Relaxed point defects in SrBi2Ta2O9 (Cmc21)

Each is one defect in a periodic cell, named by the atoms that it adds and removes. Nearby atoms may have rearranged, and its site needn't be the most stable one. Unless it was free, the lattice is the bulk crystal's, which may come from another functional.

Mg in place of one Bi atom (Bi15MgO72Sr8Ta16, charge +1), loosely relaxed in r2SCAN:
112
Lattice="0 0 -11.1155 0 11.1052 -5.5578 12.5679 -2.7763 0" pbc="T T T"
O 10.44 8.421 -15.564
O 1.678 8.344 -15.413
O 6.335 8.495 -15.096
O 3.947 7.369 -14.102
Ta 10.478 4.185 -13.985
O 8.624 4.536 -14.041
O 0.016 6.683 -14.042
Ta 2.093 6.938 -14.002
Sr 0.022 9.739 -13.994
Bi 5.013 3.976 -13.428
Bi 7.545 6.76 -13.448
Bi 4.948 9.514 -13.417
O 10.46 2.67 -12.764
O 10.387 8.215 -12.781
O 2.184 5.446 -12.726
O 1.678 2.715 -12.625
O 10.888 5.497 -12.607
O 1.702 8.264 -12.625
O 6.26 8.216 -12.304
O 6.286 2.721 -12.213
O 6.257 5.481 -12.245
O 8.642 0.941 -11.396
O 3.953 9.32 -11.372
O 3.934 3.606 -11.254
O 0.006 4.41 -11.303
O 8.618 6.57 -11.283
O 0.028 9.985 -11.331
Sr 12.562 -1.415 -11.198
Ta 10.478 1.364 -11.233
Ta 2.106 4.119 -11.222
Sr 0.012 6.923 -11.21
Ta 10.46 6.933 -11.231
Ta 2.078 9.715 -11.241
O 6.047 0.111 -10.873
Bi 5.043 7.058 -10.754
Bi 7.704 -1.395 -10.737
Bi 7.565 4.292 -10.676
Mg 5.137 2.006 -10.59
O 1.987 0.021 -9.956
O 10.402 2.859 -9.988
O 10.485 8.419 -9.989
O 2.15 5.595 -9.947
O 10.893 5.603 -9.851
O 1.718 8.368 -9.853
O 10.874 0.055 -9.845
O 1.647 2.796 -9.844
O 6.25 5.617 -9.502
O 6.273 8.391 -9.539
O 6.428 2.895 -9.38
O 3.999 1.653 -8.851
O 8.584 -0.997 -8.717
O 12.512 -1.616 -8.473
Ta 10.475 -1.385 -8.456
Ta 2.199 1.39 -8.515
O 12.564 3.878 -8.547
Ta 10.479 4.171 -8.46
O 8.642 4.597 -8.525
O 3.938 7.325 -8.488
Sr 0.013 4.129 -8.419
Ta 2.079 6.931 -8.447
Sr 12.56 6.945 -8.441
Bi 5.146 4.043 -7.972
Bi 7.571 6.782 -7.958
Bi 4.905 9.415 -7.96
Bi 7.627 1.349 -7.728
O 2.173 -0.088 -7.214
O 10.409 2.663 -7.217
O 2.107 5.464 -7.165
O 10.443 8.216 -7.219
O 10.753 -0.075 -7.053
O 1.821 2.701 -7.09
O 10.875 5.464 -7.052
O 1.64 8.258 -7.082
O 6.273 -0.066 -6.85
O 6.299 5.487 -6.755
O 6.308 8.268 -6.763
O 6.354 2.746 -6.645
O 12.54 1.583 -5.795
O 8.61 6.601 -5.776
O 12.542 7.162 -5.777
O 3.892 9.237 -5.82
O 8.593 1.094 -5.733
Sr 0.012 1.401 -5.686
Ta 10.506 1.394 -5.652
O 3.987 3.795 -5.653
Ta 2.155 4.129 -5.669
Ta 10.483 6.91 -5.681
Ta 2.066 9.678 -5.685
Sr 0.009 6.905 -5.64
Bi 7.509 -1.198 -5.069
Bi 5.004 1.611 -5.069
Bi 7.536 4.379 -5.118
Bi 5.038 7.155 -5.142
O 2.151 0.072 -4.411
O 10.49 2.877 -4.411
O 2.085 5.602 -4.388
O 10.85 0.057 -4.283
O 1.667 2.81 -4.307
O 10.863 5.603 -4.275
O 6.244 0.102 -3.894
O 6.31 2.894 -3.892
O 6.277 5.684 -3.935
O 8.614 -1.039 -2.997
O 0.009 1.13 -2.984
O 3.923 1.822 -3.011
Ta 10.469 -1.382 -2.894
Ta 2.075 1.393 -2.89
Sr 0.009 4.164 -2.864
Bi 7.52 1.365 -2.32
O 2.118 -0.098 -1.637
O 10.894 -0.083 -1.508
O 6.09 0.014 -1.241

Mg in place of one Bi atom (Bi15MgO72Sr8Ta16, charge +3), loosely relaxed in r2SCAN:
112
Lattice="0 0 -11.1155 0 11.1052 -5.5578 12.5679 -2.7763 0" pbc="T T T"
O 10.489 8.386 -15.515
O 1.681 8.368 -15.43
O 6.184 8.823 -15.203
O 0.075 6.676 -14.069
O 3.959 7.645 -14.109
Ta 10.461 4.173 -13.995
O 8.62 4.536 -14.004
Sr 12.54 6.937 -14.024
Ta 2.064 6.971 -14.005
Bi 4.997 3.963 -13.464
Bi 7.618 6.672 -13.426
Bi 5.083 9.498 -13.436
O 2.272 5.463 -12.755
O 10.398 8.252 -12.76
O 10.511 2.692 -12.726
O 1.688 2.715 -12.646
O 10.916 5.506 -12.638
O 1.68 8.255 -12.616
O 6.294 2.692 -12.294
O 6.268 5.448 -12.256
O 6.324 8.199 -12.325
O 3.979 9.429 -11.575
Sr 12.561 -1.411 -11.257
O 8.65 0.938 -11.312
O 3.952 3.502 -11.31
O 0.063 4.385 -11.287
O 8.628 6.524 -11.316
Ta 2.043 9.729 -11.258
O 0.041 9.999 -11.32
Ta 10.499 1.357 -11.23
Ta 2.151 4.125 -11.239
Sr 0.016 6.905 -11.205
Ta 10.463 6.932 -11.25
Bi 7.669 -1.358 -11.032
Mg 5.212 1.853 -10.82
Bi 7.541 4.218 -10.708
Bi 5.061 7.042 -10.708
O 1.994 0.072 -10.019
O 10.456 2.821 -9.958
O 2.242 5.611 -9.977
O 10.452 8.392 -9.97
O 10.916 0.014 -9.859
O 10.898 5.597 -9.874
O 1.809 8.384 -9.881
O 1.746 2.814 -9.822
O 6.357 2.791 -9.476
O 6.234 5.56 -9.522
O 6.292 8.396 -9.544
O 4.698 0.27 -9.233
O 8.556 -0.968 -8.714
O 4.045 1.384 -8.636
O 0.04 6.69 -8.586
Ta 10.362 -1.359 -8.483
O 0.007 1.152 -8.467
Ta 1.928 1.354 -8.487
Ta 10.495 4.185 -8.476
O 8.638 4.546 -8.545
Ta 2.129 6.939 -8.452
O 3.984 7.369 -8.48
Sr 0.016 4.176 -8.435
Sr 0.009 9.712 -8.449
Bi 5.144 4.014 -8.013
Bi 7.591 6.724 -7.973
Bi 4.977 9.523 -7.901
Bi 7.624 1.33 -7.803
O 2.107 -0.14 -7.278
O 10.492 2.705 -7.195
O 2.13 5.453 -7.19
O 10.478 8.253 -7.182
O 10.803 -0.058 -7.094
O 1.865 2.687 -7.085
O 10.875 5.491 -7.082
O 1.663 8.252 -7.094
O 6.279 -0.118 -6.859
O 6.269 5.461 -6.797
O 6.364 8.265 -6.754
O 6.365 2.724 -6.701
O 3.899 9.265 -5.862
O 8.605 1.098 -5.818
O 0.008 4.35 -5.762
O 8.619 6.609 -5.828
O 12.551 7.152 -5.789
Sr 12.55 -1.344 -5.653
Ta 10.502 1.395 -5.679
O 4.009 3.781 -5.683
Ta 2.181 4.157 -5.663
Sr 0.01 6.909 -5.675
Ta 10.488 6.912 -5.684
Ta 2.059 9.695 -5.704
Bi 7.487 4.392 -5.153
Bi 4.993 7.237 -5.155
Bi 4.996 1.625 -5.095
Bi 7.54 -1.225 -5.042
O 2.171 0.096 -4.458
O 10.497 2.844 -4.383
O 2.215 5.654 -4.406
O 10.8 0.037 -4.306
O 1.707 2.831 -4.304
O 10.854 5.567 -4.296
O 6.281 5.781 -3.97
O 6.258 0.107 -3.923
O 6.294 2.92 -3.937
O 0.006 1.142 -3.009
O 3.957 1.795 -3.001
Ta 10.473 -1.388 -2.9
O 8.588 -1.089 -2.919
Ta 2.092 1.405 -2.906
Sr 0.005 4.152 -2.885
Bi 7.497 1.261 -2.309
O 2.113 -0.109 -1.684
O 10.884 -0.058 -1.529
O 6.232 -0.035 -0.961

Mg in place of one Bi atom (Bi15MgO72Sr8Ta16, atomic moments summing to 0.9 μB), loosely relaxed in r2SCAN:
112
Lattice="0 0 -11.1155 0 11.1052 -5.5578 12.5679 -2.7763 0" pbc="T T T"
O 10.517 8.367 -15.537
O 1.676 8.334 -15.42
O 6.272 8.505 -15.119
O 3.945 7.325 -14.151
O 8.628 4.55 -14.114
Ta 10.477 4.164 -14.01
O 0.002 6.663 -14.022
Ta 2.112 6.927 -14.011
Sr 0.018 9.722 -14.011
Bi 7.523 6.763 -13.489
Bi 4.999 9.615 -13.49
Bi 5.002 3.902 -13.396
O 10.389 2.661 -12.752
O 10.393 8.222 -12.772
O 2.187 5.439 -12.727
O 1.674 2.716 -12.638
O 10.872 5.482 -12.626
O 1.717 8.262 -12.636
O 6.276 8.249 -12.353
O 6.267 5.451 -12.292
O 6.245 2.611 -12.21
O 0.015 9.973 -11.359
O 8.626 0.887 -11.29
O 12.549 1.636 -11.332
O 8.625 6.555 -11.304
O 3.957 9.34 -11.331
Ta 2.101 9.71 -11.256
Sr 12.564 -1.437 -11.233
Ta 10.503 1.354 -11.24
O 3.929 3.573 -11.239
Ta 2.116 4.101 -11.229
Sr 0.021 6.92 -11.226
Ta 10.476 6.92 -11.244
Bi 5.045 7.145 -10.753
Bi 7.386 -1.029 -10.678
Bi 7.574 4.37 -10.687
Mg 5.209 1.901 -10.491
O 2.012 0.023 -9.956
O 10.423 2.829 -9.974
O 2.134 5.579 -9.959
O 10.488 8.391 -9.979
O 10.902 0.025 -9.862
O 1.602 2.795 -9.861
O 10.912 5.586 -9.871
O 1.707 8.357 -9.871
O 6.162 0.259 -9.566
O 6.285 5.701 -9.536
O 6.298 8.456 -9.55
O 6.421 3.005 -9.377
O 3.949 1.775 -8.789
O 8.608 -1.046 -8.74
O 8.668 4.627 -8.565
O 0.004 6.656 -8.551
O 12.535 -1.634 -8.461
Ta 10.49 -1.405 -8.483
Ta 2.159 1.4 -8.509
Ta 10.496 4.165 -8.464
Ta 2.108 6.935 -8.468
O 3.953 7.305 -8.546
Sr 0.011 9.714 -8.451
Sr 12.566 1.365 -8.417
Bi 7.439 1.339 -8.001
Bi 5.083 4.09 -7.982
Bi 7.579 6.812 -7.959
Bi 5.022 9.542 -7.974
O 2.19 -0.084 -7.211
O 10.427 2.68 -7.197
O 2.117 5.464 -7.18
O 10.431 8.217 -7.209
O 10.755 -0.08 -7.076
O 1.774 2.702 -7.09
O 10.905 5.468 -7.074
O 1.689 8.25 -7.085
O 6.246 -0.056 -6.782
O 6.303 5.489 -6.782
O 6.329 8.269 -6.753
O 6.257 2.71 -6.725
O 12.557 1.57 -5.798
O 8.641 6.516 -5.781
O 12.564 7.148 -5.798
O 3.933 9.301 -5.775
O 8.588 1.037 -5.682
Sr 0.002 1.393 -5.687
Ta 10.436 1.367 -5.675
O 3.963 3.811 -5.703
Ta 2.116 4.131 -5.681
Sr 0.01 6.887 -5.659
Ta 10.492 6.899 -5.692
Ta 2.091 9.674 -5.686
Bi 7.539 -1.139 -5.171
Bi 5.001 1.614 -5.151
Bi 5.027 7.136 -5.188
Bi 7.538 4.37 -5.143
O 2.107 0.057 -4.407
O 10.495 2.842 -4.406
O 2.059 5.595 -4.393
O 10.877 0.029 -4.303
O 1.686 2.795 -4.308
O 10.895 5.571 -4.296
O 6.245 0.122 -3.971
O 6.281 5.702 -3.992
O 6.291 2.88 -3.921
O 8.622 -1.024 -3.036
O 0.002 1.124 -2.96
O 3.93 1.773 -2.993
Ta 10.461 -1.388 -2.91
Ta 2.082 1.382 -2.898
Sr 0.001 4.151 -2.898
Bi 7.477 1.28 -2.377
O 2.118 -0.102 -1.634
O 10.871 -0.077 -1.52
O 6.251 -0.121 -1.238

Mg in place of one Bi atom (Bi15MgO72Sr8Ta16, charge +2, atomic moments summing to 0.9 μB), loosely relaxed in r2SCAN:
112
Lattice="0 0 -11.1155 0 11.1052 -5.5578 12.5679 -2.7763 0" pbc="T T T"
O 10.497 8.388 -15.505
O 1.716 8.359 -15.405
O 6.249 8.647 -15.224
O 0.031 6.676 -14.076
O 3.965 7.363 -14.138
Ta 10.458 4.157 -13.994
O 8.624 4.559 -14.044
Ta 2.089 6.927 -14.004
Sr 12.545 6.878 -13.998
Bi 5.058 4.023 -13.56
Bi 7.581 6.746 -13.448
Bi 4.947 9.507 -13.421
O 10.409 8.239 -12.759
O 10.488 2.675 -12.731
O 2.199 5.431 -12.739
O 1.682 2.701 -12.634
O 10.893 5.484 -12.624
O 1.699 8.231 -12.618
O 6.355 2.748 -12.392
O 6.276 5.469 -12.288
O 6.281 8.224 -12.315
O 3.944 9.279 -11.352
Sr 12.554 -1.414 -11.265
O 8.654 0.979 -11.334
O 3.956 3.518 -11.34
O 0.052 4.372 -11.269
O 8.628 6.545 -11.326
O 0.015 9.98 -11.335
Ta 10.493 1.35 -11.222
Ta 2.156 4.103 -11.233
Sr 0.013 6.888 -11.214
Ta 10.481 6.932 -11.243
Ta 2.071 9.695 -11.231
Bi 7.596 -1.462 -11.073
Mg 5.255 1.966 -10.987
Bi 7.58 4.295 -10.764
Bi 5.005 7.104 -10.737
O 2.147 0.069 -9.984
O 10.461 2.828 -9.954
O 2.222 5.588 -9.959
O 10.455 8.385 -9.955
O 10.904 5.594 -9.865
O 1.696 8.355 -9.859
O 10.905 0 -9.841
O 1.727 2.783 -9.823
O 6.364 2.894 -9.567
O 6.268 8.407 -9.561
O 6.27 5.607 -9.531
O 4.889 0.886 -9.219
O 8.527 -1.022 -8.63
O 0.025 6.667 -8.555
Ta 10.319 -1.37 -8.476
O 0.034 1.091 -8.472
Ta 1.906 1.329 -8.473
Ta 10.496 4.182 -8.467
O 8.652 4.592 -8.549
Ta 2.101 6.937 -8.452
O 3.948 7.401 -8.512
O 4.076 1.586 -8.365
Sr 0.005 4.168 -8.439
Sr 0.009 9.727 -8.437
Bi 5.183 4.061 -8.066
Bi 7.611 6.753 -8.028
Bi 4.964 9.546 -7.948
Bi 7.589 1.284 -7.797
O 2.161 -0.157 -7.236
O 10.465 2.698 -7.198
O 2.116 5.451 -7.183
O 10.53 8.242 -7.175
O 10.826 -0.083 -7.095
O 1.814 2.676 -7.073
O 10.899 5.492 -7.065
O 1.662 8.25 -7.073
O 6.275 -0.102 -6.778
O 6.317 5.487 -6.818
O 6.361 8.288 -6.816
O 6.376 2.753 -6.746
O 8.606 1.087 -5.858
O 3.922 9.246 -5.854
O 12.54 1.566 -5.771
O 8.624 6.664 -5.82
Ta 10.513 1.384 -5.683
O 4.001 3.795 -5.682
Ta 2.179 4.133 -5.678
Sr 0.018 6.899 -5.651
Ta 10.495 6.911 -5.673
Ta 2.087 9.686 -5.686
O 0.022 9.944 -5.725
Sr 12.541 -1.374 -5.63
Bi 7.535 4.382 -5.173
Bi 7.483 -1.224 -5.138
Bi 5.018 1.617 -5.136
Bi 4.992 7.178 -5.141
O 2.138 0.064 -4.427
O 10.466 2.833 -4.394
O 2.113 5.608 -4.406
O 10.779 0.028 -4.294
O 1.698 2.814 -4.309
O 10.856 5.565 -4.296
O 6.314 2.925 -4.001
O 6.289 5.718 -3.976
O 6.253 0.094 -3.929
O 0.013 1.149 -3.001
O 3.955 1.796 -3.027
Ta 10.45 -1.389 -2.887
Ta 2.098 1.398 -2.904
Sr 0.008 4.146 -2.877
O 8.585 -1.109 -2.845
Bi 7.534 1.208 -2.301
O 2.122 -0.11 -1.661
O 10.893 -0.062 -1.517
O 6.214 -0.021 -0.97

Mg in place of one Bi atom (Bi35MgO162Sr18Ta36, charge -1), relaxed in r2SCAN:
252
Lattice="12.5679 8.3289 0 12.5679 -8.3289 0 0 0 -16.6733" pbc="T T T"
Bi 17.594 -1.186 -16.297
Bi 7.462 -1.122 -16.303
Bi 20.119 1.595 -16.296
Bi 7.568 4.355 -16.251
Bi 17.573 4.36 -16.313
Mg 5.229 1.846 -16.05
O 10.461 -2.695 -15.513
O 14.712 -2.725 -15.503
O 2.033 0.053 -15.511
O 23.042 0.086 -15.522
O 10.432 2.868 -15.513
O 14.672 2.852 -15.515
O 10.885 -5.492 -15.397
O 14.182 -5.507 -15.394
O 14.264 0.048 -15.397
O 10.857 0.059 -15.384
O 10.894 5.615 -15.398
O 14.236 5.596 -15.405
O 6.253 -2.639 -15.117
O 18.837 -2.645 -15.088
O 18.857 0.128 -15.109
O 6.208 0.201 -15.135
O 18.846 2.908 -15.116
O 6.419 2.985 -14.947
O 3.96 1.77 -14.331
O 12.58 -1.631 -14.078
O 8.606 -1.016 -14.083
O 16.511 -0.985 -14.097
O 21.193 1.793 -14.133
O 12.56 3.906 -14.077
O 8.657 4.639 -14.1
O 16.503 4.559 -14.122
O 12.552 -7.172 -14.026
Ta 10.478 -6.923 -14.007
Sr 12.569 -4.153 -13.966
Ta 10.438 -1.371 -14.007
Ta 14.664 -1.379 -14.005
Ta 2.155 1.415 -14.049
Sr 12.567 1.39 -13.977
Ta 10.49 4.19 -13.999
Ta 14.665 4.185 -14.01
Sr 12.582 6.977 -13.992
Bi 5.023 -1.495 -13.566
Bi 7.468 1.277 -13.589
Bi 7.526 -4.306 -13.534
Bi 17.65 -4.273 -13.547
Bi 20.136 -1.53 -13.516
Bi 17.59 1.224 -13.518
O 10.455 -2.848 -12.733
O 14.696 -2.846 -12.72
O 2.178 -0.061 -12.746
O 22.987 -0.085 -12.747
O 10.431 2.703 -12.733
O 14.687 2.708 -12.735
O 10.846 -5.601 -12.611
O 14.355 -5.602 -12.626
O 14.264 -0.052 -12.615
O 10.863 -0.049 -12.611
O 10.907 5.504 -12.608
O 14.261 5.512 -12.624
O 6.28 -2.834 -12.355
O 18.867 -2.855 -12.339
O 6.24 -0.057 -12.337
O 18.867 -0.071 -12.323
O 6.264 2.69 -12.291
O 18.835 2.709 -12.338
O 8.612 -4.528 -11.323
O 12.568 -3.941 -11.319
O 3.948 -1.775 -11.306
O 21.2 -1.782 -11.339
O 16.51 1.002 -11.331
O 12.576 1.64 -11.306
O 12.576 7.22 -11.319
Sr 12.588 -6.922 -11.23
O 16.537 -4.509 -11.217
Ta 10.463 -4.171 -11.228
Ta 14.695 -4.174 -11.222
Ta 2.108 -1.383 -11.238
Sr 12.566 -1.405 -11.209
O 8.615 1.007 -11.242
Ta 10.448 1.374 -11.227
Ta 14.658 1.379 -11.229
Sr 12.578 4.155 -11.201
Ta 10.478 6.936 -11.233
Bi 7.529 -1.167 -10.776
Bi 17.591 4.381 -10.768
Bi 17.592 -1.195 -10.739
Bi 5.015 1.594 -10.732
Bi 20.101 1.591 -10.745
Bi 7.541 4.345 -10.727
O 10.469 -2.691 -9.958
O 14.653 -2.69 -9.951
O 2.121 0.091 -9.959
O 23.023 0.085 -9.964
O 10.466 2.864 -9.96
O 14.683 2.862 -9.959
O 10.868 -5.492 -9.837
O 14.258 -5.498 -9.835
O 10.891 0.058 -9.834
O 14.261 0.062 -9.833
O 10.883 5.617 -9.838
O 14.257 5.618 -9.842
O 6.299 -2.665 -9.561
O 18.838 -2.674 -9.552
O 6.256 0.104 -9.552
O 18.829 2.888 -9.555
O 18.863 0.108 -9.549
O 6.304 2.87 -9.516
O 8.622 -0.987 -8.565
O 16.51 -1 -8.563
O 21.187 1.779 -8.56
O 8.624 4.556 -8.565
O 16.51 4.562 -8.554
O 12.563 -7.182 -8.522
Ta 10.466 -6.923 -8.456
O 12.568 -1.626 -8.509
Ta 10.463 -1.366 -8.454
O 3.94 1.785 -8.516
O 12.565 3.924 -8.523
Ta 10.473 4.18 -8.454
Ta 14.668 4.184 -8.455
Ta 14.662 -6.922 -8.448
Sr 12.565 -4.147 -8.433
Ta 14.66 -1.373 -8.449
Sr 12.565 1.403 -8.428
Sr 12.569 6.958 -8.429
Bi 7.528 -4.324 -7.977
Bi 17.585 -4.337 -7.953
Bi 5.029 -1.553 -7.981
Bi 20.101 -1.56 -7.951
Bi 7.527 1.221 -7.967
Bi 17.594 1.223 -7.963
O 10.445 -2.85 -7.183
O 14.688 -2.846 -7.171
O 2.099 -0.077 -7.179
O 23.014 -0.074 -7.182
O 10.45 2.703 -7.177
O 14.674 2.705 -7.18
O 10.868 -5.603 -7.061
O 14.25 -5.601 -7.057
O 10.867 -0.054 -7.054
O 14.261 -0.05 -7.055
O 10.871 5.503 -7.061
O 14.256 5.502 -7.06
O 6.289 -2.864 -6.784
O 18.826 -2.862 -6.766
O 6.258 -0.084 -6.779
O 18.86 -0.086 -6.769
O 18.837 2.691 -6.779
O 6.295 2.696 -6.744
O 8.617 -4.539 -5.771
O 16.505 -4.547 -5.772
O 12.564 -3.912 -5.752
O 3.939 -1.77 -5.772
O 21.181 -1.773 -5.783
O 8.617 0.999 -5.77
O 16.511 1.027 -5.772
Sr 12.558 -6.953 -5.653
Ta 10.465 -4.172 -5.675
Ta 14.658 -4.176 -5.668
Ta 10.462 1.375 -5.67
Ta 14.661 1.373 -5.67
O 12.558 1.631 -5.743
Sr 12.559 4.152 -5.65
Ta 10.458 6.929 -5.675
Ta 14.661 6.926 -5.674
O 12.558 7.182 -5.739
Sr 12.566 -1.396 -5.642
Bi 7.53 -1.196 -5.173
Bi 17.592 -1.213 -5.174
Bi 5.01 1.566 -5.175
Bi 20.105 1.574 -5.187
Bi 7.503 4.329 -5.153
Bi 17.59 4.348 -5.19
O 10.472 -2.695 -4.401
O 14.674 -2.701 -4.389
O 2.105 0.078 -4.405
O 23.012 0.08 -4.405
O 10.437 2.854 -4.402
O 14.654 2.854 -4.403
O 10.871 -5.496 -4.283
O 14.251 -5.499 -4.282
O 10.876 0.055 -4.273
O 14.265 0.053 -4.276
O 10.848 5.604 -4.28
O 14.255 5.605 -4.28
O 6.285 -2.677 -3.993
O 18.819 -2.666 -3.989
O 6.245 0.095 -3.993
O 18.864 0.107 -3.992
O 18.835 2.881 -4
O 6.27 2.861 -3.944
O 12.561 -7.195 -2.971
O 8.615 -1.035 -3.017
O 16.51 -0.979 -3.001
O 3.928 1.76 -3.008
O 21.182 1.779 -3.007
O 12.545 3.919 -2.966
O 8.598 4.53 -2.98
O 16.503 4.512 -3.009
Ta 10.456 -6.925 -2.895
Ta 14.645 -6.935 -2.894
Sr 12.561 -4.153 -2.867
O 12.583 -1.638 -2.935
Ta 10.452 -1.373 -2.89
Ta 14.67 -1.385 -2.878
Sr 12.565 1.393 -2.864
Ta 10.453 4.172 -2.893
Ta 14.658 4.172 -2.897
Sr 12.55 6.943 -2.875
Bi 7.525 -4.316 -2.406
Bi 20.073 -1.594 -2.387
Bi 5.011 -1.538 -2.411
Bi 17.598 1.224 -2.419
Bi 17.547 -4.444 -2.268
Bi 7.459 1.257 -2.338
O 10.45 -2.856 -1.623
O 14.761 -2.873 -1.604
O 2.104 -0.084 -1.625
O 23.005 -0.076 -1.625
O 10.444 2.693 -1.619
O 14.656 2.691 -1.623
O 10.87 -5.609 -1.504
O 14.245 -5.606 -1.51
O 10.849 -0.056 -1.492
O 14.262 -0.062 -1.49
O 10.841 5.494 -1.501
O 14.25 5.49 -1.509
O 6.267 -2.883 -1.225
O 18.816 -2.89 -1.17
O 6.229 -0.126 -1.238
O 18.844 -0.102 -1.219
O 18.842 2.679 -1.223
O 6.231 2.612 -1.088
O 8.628 -4.554 -0.216
O 12.573 -3.907 -0.203
O 3.922 -1.799 -0.213
O 21.179 -1.757 -0.181
O 8.604 1.026 -0.186
O 16.511 1.016 -0.212
O 12.552 1.627 -0.174
O 12.551 7.174 -0.224
Sr 12.553 -6.961 -0.091
O 16.491 -4.755 -0.118
Ta 10.475 -4.171 -0.112
Ta 14.678 -4.208 -0.101
Sr 12.559 -1.397 -0.081
Ta 10.46 1.381 -0.106
Ta 14.665 1.375 -0.11
Sr 12.556 4.154 -0.097
Ta 10.463 6.93 -0.113
Ta 14.651 6.924 -0.122
